Relaxed structures: amorphous Si35Al28B20Mg17 oxide

A learned potential made each cell by melting and quenching, and DFT then relaxed it at 0 K.

A cell of the glass, with its volume free (Al11B7Mg7O62Si14), relaxed in r2SCAN+rVV10:
101
Lattice="10.5965 0 0 0 10.5965 0 0 0 10.5965" pbc="T T T"
O 1.429 1.074 0.432
O 6.836 4.31 0.397
O 0.469 6.041 0.542
O 9.716 2.208 0.643
O 6.656 9.356 0.591
Mg 4.746 6.406 0.692
O 8.965 8.204 0.74
O 1.702 8.664 0.673
O 5.76 1.603 0.898
O 3.442 2.136 0.977
Mg 4.785 9.743 0.992
Si 9.046 0.852 1.226
O 6.667 6.918 1.263
O 8.877 5.57 1.355
Al 1.165 10.109 1.402
B 4.695 2.197 1.541
Si 7.566 8.234 1.524
B 2.299 1.611 1.662
O 4.164 8.027 1.726
Al 7.062 5.309 1.922
O 10.153 10.445 1.94
Si 10.341 5.619 2.011
O 5.159 5.164 2.207
O 2.555 0.253 2.354
O 7.977 1.046 2.362
O 1.548 2.327 2.549
O 0.321 4.269 2.633
B 1.544 3.679 2.669
O 4.938 2.512 2.829
O 2.707 4.343 2.77
O 5.121 10.518 2.809
Al 6.344 1.264 2.851
B 3.663 7.854 2.977
O 7.727 8.672 3.025
O 10.467 6.74 3.181
Si 3.99 5.166 3.305
O 3.379 6.647 3.534
O 7.627 5.223 3.584
Mg 9.15 9.76 3.628
Si 3.693 10.448 3.575
O 3.316 8.915 3.815
O 6.601 1.721 4.54
Mg 4.884 2.66 4.786
O 4.448 4.579 4.762
Si 7.361 6.161 4.847
Si 10.344 7.058 4.761
O 0.125 8.695 4.75
O 3.677 0.794 4.88
O 5.941 6.893 4.91
O 8.814 0.264 5.042
O 8.771 6.955 5.311
Si 7.757 1.247 5.634
O 0.657 6.12 5.722
O 0.701 0.555 6.01
Al 5.14 5.672 6.024
Si 0.713 9.568 6.079
O 6.991 5.174 6.202
O 8.357 2.565 6.337
O 2.217 9.054 6.387
O 0.933 3.477 6.579
Al 3.826 0.765 6.664
O 4.743 2.313 6.694
O 6.861 0.461 6.755
Si 0.503 4.982 6.963
O 4.184 6.815 6.983
Al 8.096 4.059 7.075
Al 0.963 1.823 7.201
Al 3.557 8.401 7.223
O 10.266 8.923 7.197
O 4.696 9.823 7.224
O 9.495 5.099 7.285
O 4.514 4.529 7.503
Mg 8.648 7.256 7.637
O 7.104 8.454 7.647
Si 6.375 9.843 7.648
O 2.582 1.277 7.767
B 4.647 3.179 7.769
O 1.371 5.504 8.244
B 0.151 8.689 8.477
O 7.187 3.894 8.587
Al 4.027 5.962 8.601
O 0.073 1.768 8.741
O 3.233 7.925 8.941
O 1.158 9.493 8.945
O 4.685 2.683 9.039
O 10.168 7.629 9.051
O 6.388 10.536 9.175
O 5.62 6.078 9.411
O 8.215 6.161 9.386
Mg 3.256 1.473 9.62
Si 6.96 5.185 9.606
Mg 6.433 2.556 9.911
Si 2.437 9.013 9.863
Al 1.588 5.197 9.968
Si 0.389 2.216 10.227
O 3.253 5.6 10.165
O 3.527 10.184 10.156
B 7.173 10.217 10.246
O 1.282 3.525 10.321
O 8.341 0.285 10.444
Al 9.46 6.799 10.471

A cell of the glass, with its volume free (Al10B8Mg6O59Si13), relaxed in r2SCAN+rVV10:
96
Lattice="10.6808 0 0 0 10.6808 0 0 0 10.6808" pbc="T T T"
Si 1.365 2.055 0.094
Si 10.336 6.336 0.074
O 7.599 2.002 0.177
Si 1.767 9.765 0.327
O 9.046 5.357 0.386
O 8.315 8.407 0.532
Si 6.444 3.039 0.591
Si 6.782 7.845 0.73
O 0.222 9.581 0.677
O 10.596 1.856 0.752
O 2.431 2.867 1.01
O 5.164 2.266 1.139
O 3.156 5.36 1.136
O 5.763 8.969 1.211
O 2.886 9.17 1.291
O 10.549 7.064 1.524
Al 9.721 8.702 1.599
O 7.121 3.97 1.719
Si 8.012 5.34 1.682
O 6.913 6.525 1.652
Si 2.489 4.134 2.039
Al 4.369 9.504 2.134
Al 10.147 1.038 2.177
O 8.968 10.392 2.212
B 5.123 1.611 2.354
O 4.436 0.502 2.535
O 1.042 4.402 2.582
O 0.909 0.439 2.963
O 8.711 5.195 3.108
Mg 10.562 5.713 3.085
B 8.365 9.689 3.248
O 3.568 4.057 3.252
O 9.047 8.42 3.299
O 9.464 2.14 3.391
O 5.884 2.17 3.38
O 4.673 8.832 3.709
Mg 7.924 3.406 3.762
O 7.347 10.024 3.987
B 1.298 0.789 4.193
B 10.25 2.509 4.471
Al 5.783 9.794 4.715
O 0.753 1.932 4.816
Si 3.785 4.334 4.841
O 0.104 6.507 4.801
Mg 4.468 7.337 4.927
Al 9.679 7.863 4.894
O 2.199 10.665 4.898
Si 5.551 2.12 5.016
O 5.059 5.372 5.111
O 9.584 3.501 5.181
O 0.119 9.136 5.24
O 2.527 7.873 5.333
O 4.154 2.861 5.412
O 6.737 3.195 5.385
O 5.533 0.62 5.533
O 2.506 5.013 5.564
Si 1.691 9.285 5.556
Al 1.533 6.425 5.797
O 8.325 7.529 5.855
O 5.803 8.454 5.885
Al 6.502 4.739 6.358
B 9.384 4.032 6.474
O 8.275 4.712 6.729
Si 7.009 7.733 6.71
O 6.301 6.366 7.23
O 1.67 9.412 7.214
O 0.602 0.892 7.406
O 10.377 3.735 7.414
O 1.191 6.572 7.52
B 0.595 10.287 7.634
O 5.546 4.082 7.715
O 7.321 8.706 7.955
Al 10.48 2.162 8.261
Mg 1.37 4.568 8.278
O 10.37 9.49 8.295
Al 0.733 8.008 8.44
O 6.363 1.997 8.572
O 8.966 1.459 8.7
B 5.955 3.283 8.696
Mg 5.256 5.778 8.898
O 4.313 9.161 9.031
O 3.212 4.789 9.067
Al 6.048 9.086 9.142
O 1.053 2.803 9.349
Mg 8.796 8.985 9.313
Si 7.565 1.248 9.413
O 10.092 7.346 9.512
B 3.389 8.339 9.528
O 2.001 8.697 9.652
O 7.138 10.392 9.66
O 3.616 7.035 9.887
O 6.273 7.438 9.912
O 6.01 3.95 9.965
O 1.072 5.628 10.243
Si 2.745 5.673 10.305
O 2.033 0.582 10.47

A cell of the glass, with its volume free (Al11B7Mg7O60Si13), relaxed in r2SCAN+rVV10:
98
Lattice="10.5132 0 0 0 10.5132 0 0 0 10.5132" pbc="T T T"
O 2.752 4.864 0.028
Si 0.217 6.741 0.138
O 4.765 6.139 0.164
O 1.684 7.314 0.196
Mg 7.922 8.37 0.207
Si 4.467 4.315 0.338
O 7.202 6.343 0.278
O 3.879 2.614 0.365
B 5.956 6.904 0.365
O 6.087 3.937 0.564
O 5.935 8.229 0.615
Mg 4.577 9.615 0.714
O 6.187 0.582 0.839
Si 2.372 2.264 0.955
O 8.864 3.845 0.954
O 2.242 0.732 1.415
O 10.204 6.386 1.589
O 4.331 4.487 2.078
B 8.978 4.194 2.24
Si 6.393 1.18 2.345
O 2.058 3.197 2.251
O 8.346 8.156 2.285
O 3.538 9.533 2.426
B 2.819 0.151 2.524
O 4.869 1.418 2.73
Mg 6.322 4.262 2.69
O 8.069 5.17 2.748
O 7.295 2.4 2.845
Al 9.088 6.62 2.846
Si 3.048 4.194 3.032
O 7.112 10.42 3.129
O 9.961 3.907 3.185
O 2.403 5.583 3.472
Si 7.672 8.929 3.541
O 2.638 0.688 3.843
O 10.14 1.612 3.853
B 10.387 2.948 4.032
O 6.492 8.059 4.122
Mg 8.429 0.931 4.242
Al 4.298 1.55 4.334
O 3.623 3.289 4.293
O 1.508 8.096 4.307
O 5.726 5.32 4.441
Mg 3.311 9.197 4.406
O 9.695 6.835 4.485
O 8.921 9.425 4.52
Si 2.299 6.694 4.666
O 3.808 7.322 4.894
Mg 1.145 1.175 4.998
O 5.742 2.521 5.141
Al 5.549 6.97 5.077
Al 10.398 8.536 5.112
O 4.683 0.032 5.2
O 0.646 3.209 5.182
Al 4.933 4.075 5.3
B 6.901 2.434 5.912
O 1.531 5.965 5.868
O 0.794 9.937 5.864
O 7.646 1.326 5.993
Al 10.325 6.118 5.991
O 7.237 3.634 6.516
O 3.946 4.529 6.546
O 5.999 7.447 6.687
Si 4.963 0.01 6.804
O 9.735 4.722 6.843
O 10.107 7.693 6.774
Al 0.434 3.158 6.984
O 1.15 1.515 7.079
O 3.757 9.552 7.309
O 6.367 9.794 7.28
O 4.785 1.506 7.382
B 6.654 8.378 7.389
Si 0.685 10.502 7.405
Si 8.476 3.908 7.572
O 9.374 2.561 7.799
O 9.686 10.117 7.871
Mg 8.067 0.749 7.974
Si 3.419 4.734 7.988
O 1.829 3.974 8.153
Al 9.374 8.368 8.215
O 7.666 8.105 8.256
O 3.202 6.242 8.384
O 1.595 9.859 8.585
O 7.886 4.615 8.828
Si 3.194 9.716 8.826
O 4.467 3.878 8.998
Al 4.787 1.974 9.125
O 6.579 1.603 9.264
O 3.928 0.44 9.601
Si 1.428 4.219 9.793
O 0.248 5.289 9.801
O 9.718 7.76 9.839
O 3.675 8.534 9.786
O 7.947 10.301 9.944
Al 3.184 6.851 10.012
B 6.975 0.655 10.191
O 1.254 2.707 10.36
Al 7.602 4.629 10.509

A cell of the glass, with its volume free (Al10B8Mg6O59Si13), relaxed in r2SCAN+rVV10:
96
Lattice="10.7646 0 0 0 10.7646 0 0 0 10.7646" pbc="T T T"
Al 6.21 0.013 0.117
Mg 7.89 2.666 0.342
O 9.589 10.54 0.353
O 6.368 3.762 0.69
O 4.804 9.812 0.675
O 2.958 3.322 0.86
Al 3.192 10.711 0.971
O 7.403 0.88 1.09
Al 4.941 8.154 1.327
O 2.005 9.676 1.594
Si 8.735 0.095 1.747
O 8.859 3.389 1.874
O 3.958 1.047 2.043
O 4.81 5.187 1.974
O 3.396 7.423 2.032
O 0.734 2.958 2.178
Si 6.001 4.085 2.214
Si 2.164 3.577 2.281
O 8.169 9.482 2.282
O 2.196 5.187 2.55
Si 3.597 5.953 2.72
O 5.918 7.89 2.74
O 9.524 0.964 2.812
B 8.411 4.134 2.928
O 7.232 4.847 2.949
Al 2.205 8.594 2.862
Al 10.119 2.571 3.15
O 5.63 2.827 3.143
Si 4.284 1.942 3.287
Al 7.489 8.358 3.341
O 3.075 3.012 3.518
O 8.693 7.206 3.792
O 1.084 7.802 3.893
O 3.526 9.233 3.932
O 9.188 3.951 4.034
O 4.078 6.178 4.249
Mg 5.004 8.021 4.519
O 4.423 0.976 4.581
O 1.814 0.257 4.73
O 0.233 2.486 4.836
B 8.885 6.541 4.91
O 6.713 8.975 4.869
Si 3.356 10.55 4.856
O 10.165 6.179 5.358
Si 0.691 7.285 5.369
Si 1.126 1.424 5.654
O 7.808 6.195 5.749
Mg 10.078 4.084 5.759
B 7.365 9.736 5.808
Al 3.475 5.999 5.87
O 1.827 6.307 5.948
O 8.692 9.778 5.874
O 3.807 10.017 6.315
O 2.36 2.104 6.426
O 4.376 7.439 6.419
O 0.341 8.491 6.383
O 0.149 0.682 6.745
O 6.573 10.445 6.71
O 4.116 4.577 6.784
Al 10.129 9.835 6.827
B 7.733 6.474 7.078
O 9.132 3.233 7.24
Si 5.073 10.331 7.253
Al 2.865 3.395 7.382
O 1.387 4.323 7.662
O 6.492 6.442 7.696
B 4.274 7.853 7.707
Al 5.606 4.889 7.806
O 8.837 6.86 7.794
O 4.706 0.987 7.895
O 6.83 3.716 7.944
B 8.077 3.172 8.134
Mg 9.857 1.562 8.229
O 5.025 8.946 8.198
O 9.568 10.291 8.499
O 3.495 7.161 8.583
O 3.542 2.683 9.019
B 4.593 1.636 9.071
Si 1.035 4.726 9.189
O 8.379 2.405 9.259
O 4.667 5.195 9.282
B 3.521 5.974 9.271
Mg 6.543 7.865 9.349
Si 9.19 6.609 9.399
O 10.436 5.547 9.459
O 2.336 5.517 9.794
O 1.029 3.193 9.859
O 9.583 8.099 9.941
O 7.35 9.633 9.939
Si 9.039 9.637 9.896
O 5.329 1.348 10.127
O 7.814 6.179 10.071
Si 2.431 2.488 10.357
O 2.439 0.91 10.468
Mg 6.075 5.504 10.715
O 5.409 7.273 10.73

A cell of the glass, with its volume free (Al11B7Mg6O59Si13), relaxed in r2SCAN+rVV10:
96
Lattice="10.762 0 0 0 10.762 0 0 0 10.762" pbc="T T T"
Al 6.881 1.102 0.096
Si 1.627 2.105 0.151
O 7.893 10.497 0.219
O 10.26 6.01 0.254
O 3.073 1.488 0.362
Al 10.477 4.299 0.419
O 7.525 7.711 0.504
O 0.406 1.038 0.593
O 1.293 3.599 0.597
O 5.059 3.682 0.585
Si 8.509 9.117 0.682
O 4.216 9.75 0.783
Mg 8.584 6.048 1.302
O 9.232 4.186 1.647
O 5.986 1.136 1.651
Mg 4.021 0.842 1.859
O 3.608 7.407 2.089
Si 4.126 8.924 2.133
Si 5.025 3.836 2.168
O 8.776 9.065 2.283
O 4.621 5.325 2.63
O 8.288 1.603 2.834
O 6.566 3.42 2.762
B 3.56 6.205 2.758
O 4.058 2.714 2.898
Al 8.502 3.312 2.889
Si 6.699 1.67 3.005
O 5.519 8.941 2.979
O 3.133 10.018 2.981
O 8.855 6.576 3.239
O 2.447 5.95 3.479
Si 8.844 8.194 3.623
B 1.722 5.087 4.286
O 6.054 1.357 4.384
O 8.86 3.932 4.429
Al 9.553 5.537 4.524
O 10.181 8.361 4.502
O 7.588 8.503 4.548
Si 5.988 8.703 4.529
Si 2.632 10.204 4.546
Al 3.444 2.72 4.581
O 2.178 3.865 4.669
O 0.503 5.555 4.697
O 1.047 10.403 4.726
O 3.348 0.915 4.891
O 5.403 7.222 4.942
O 3.147 8.985 5.417
O 5.608 9.878 5.497
Si 0.033 9.433 5.591
Al 5.041 0.764 5.687
O 4.577 2.852 5.945
B 5.078 6.632 6.106
O 5.095 5.293 6.214
O 9.107 5.713 6.217
O 9.609 10.267 6.217
Mg 8.741 3.643 6.355
O 0.873 8.514 6.647
O 2.302 6.406 6.854
Mg 0.221 6.59 6.874
Al 2.724 8.148 6.896
O 9.764 2.251 7.075
Si 4.587 4.02 7.105
O 4.629 7.459 7.193
Al 9.173 0.648 7.424
O 4.781 0.678 7.401
B 2.089 5.158 7.399
O 3.064 4.224 7.615
O 7.455 0.831 7.721
O 0.805 4.821 7.684
O 6.997 6.91 7.734
Al 8.446 6.038 7.808
Si 6.07 0.221 8.229
Mg 0.327 3.042 8.191
O 8.17 4.308 8.338
Si 5.823 7.824 8.29
O 5.471 3.851 8.421
O 9.749 6.925 8.447
O 3.044 9.042 8.442
O 6.166 9.367 8.357
O 9.95 0.15 8.918
O 1.31 1.74 9.273
B 1.982 8.819 9.284
B 8.51 3.462 9.39
O 1.417 7.637 9.486
O 5.619 0.724 9.729
O 9.805 3.392 9.789
O 5.562 7.325 9.835
Si 0.414 0.352 9.856
Al 10.527 7.342 9.93
O 1.602 9.999 9.94
Mg 3.698 10.695 9.893
Al 6.086 4.064 10.013
O 7.466 2.812 10.133
B 6.629 6.89 10.567
O 6.946 5.552 10.675
O 9.859 8.752 10.691

A cell of the glass, with its volume free (Al10B8Mg7O60Si13), relaxed in r2SCAN+rVV10:
98
Lattice="10.6639 0 0 0 10.6639 0 0 0 10.6639" pbc="T T T"
O 8.766 4.307 0.018
O 5.861 10.126 0.104
O 7.692 1.274 0.181
Si 2.297 4.18 0.164
O 0.813 4.865 0.236
Mg 3.351 0.93 0.255
O 2.209 2.538 0.448
O 10.156 2.157 0.485
B 7.417 4.576 0.526
Si 4.816 8.917 0.519
Si 9.244 0.865 0.606
O 7.137 5.956 0.617
Si 2.121 8.555 0.719
Al 9.91 8.616 0.746
Si 6.3 0.842 0.895
O 5.002 1.786 0.865
O 2.914 7.179 1.026
O 3.414 9.654 0.981
Al 10.225 3.854 1.124
Mg 5.177 3.677 1.27
O 3.446 4.637 1.263
Al 7.007 7.272 1.599
O 0.764 8.621 1.572
B 1.611 2.233 1.723
O 5.544 8.127 1.69
O 7.085 3.875 1.858
O 8.607 8.136 1.952
O 9.192 0.381 2.19
O 1.95 1.051 2.247
O 0.935 3.251 2.305
Al 3.44 6.126 2.345
O 6.618 0.553 2.462
O 9.438 4.501 2.62
O 5.068 5.693 3.072
Si 8.029 0.8 3.238
Si 8.095 3.833 3.158
B 8.511 7.826 3.31
O 7.321 7.017 3.399
O 2.176 5.704 3.594
O 8.22 2.328 3.689
O 3.169 7.72 3.76
Al 1.948 0.754 4.038
Mg 1.196 4.012 4.076
Si 6.28 5.864 4.094
O 3.098 10.113 4.067
B 3.71 8.978 4.199
O 7.262 4.622 4.344
O 9.216 8.28 4.333
B 2.251 6.847 4.362
O 7.986 10.55 4.531
O 2.492 2.402 4.636
O 5 8.836 4.702
O 0.593 0.483 5.04
Si 8.549 9.356 5.422
O 1.62 7.081 5.514
O 0.082 4.274 5.563
O 5.942 6.446 5.586
Si 5.766 8.114 5.883
O 7.288 8.557 6.026
Si 2.856 2.562 6.228
O 3.59 3.977 6.486
Al 10.546 0.649 6.603
O 9.411 9.873 6.631
O 3.716 1.301 6.755
O 9.657 2.141 6.886
Si 0.023 3.378 6.867
Si 1.641 7.689 7.031
O 1.478 2.616 7.115
O 2.434 9.085 7.099
O 5.154 8.161 7.337
Mg 6.735 5.612 7.393
O 0.221 7.572 7.777
O 5.549 0.265 7.902
B 4.323 0.728 7.877
O 2.57 6.682 7.984
Al 4.001 4.276 8.14
O 0.52 0.08 8.154
O 7.327 3.829 8.201
O 10.381 4.357 8.21
O 5.052 5.673 8.294
Al 4.197 7.171 8.434
Mg 9.887 9.277 8.502
Al 2.052 10.069 8.501
O 8.261 6.171 8.555
O 5.087 3.011 8.666
Mg 6.208 9.379 8.705
Al 8.804 4.497 8.93
Mg 0.876 5.882 8.947
O 7.938 8.505 8.942
O 3.39 0.454 8.982
B 6.266 3.515 9.059
B 8.556 7.334 9.248
O 2.712 4.462 9.315
O 4.738 8.157 9.775
O 1.767 8.92 9.851
O 9.624 7.378 10.158
O 6.37 3.931 10.373
O 9.646 10.128 10.528
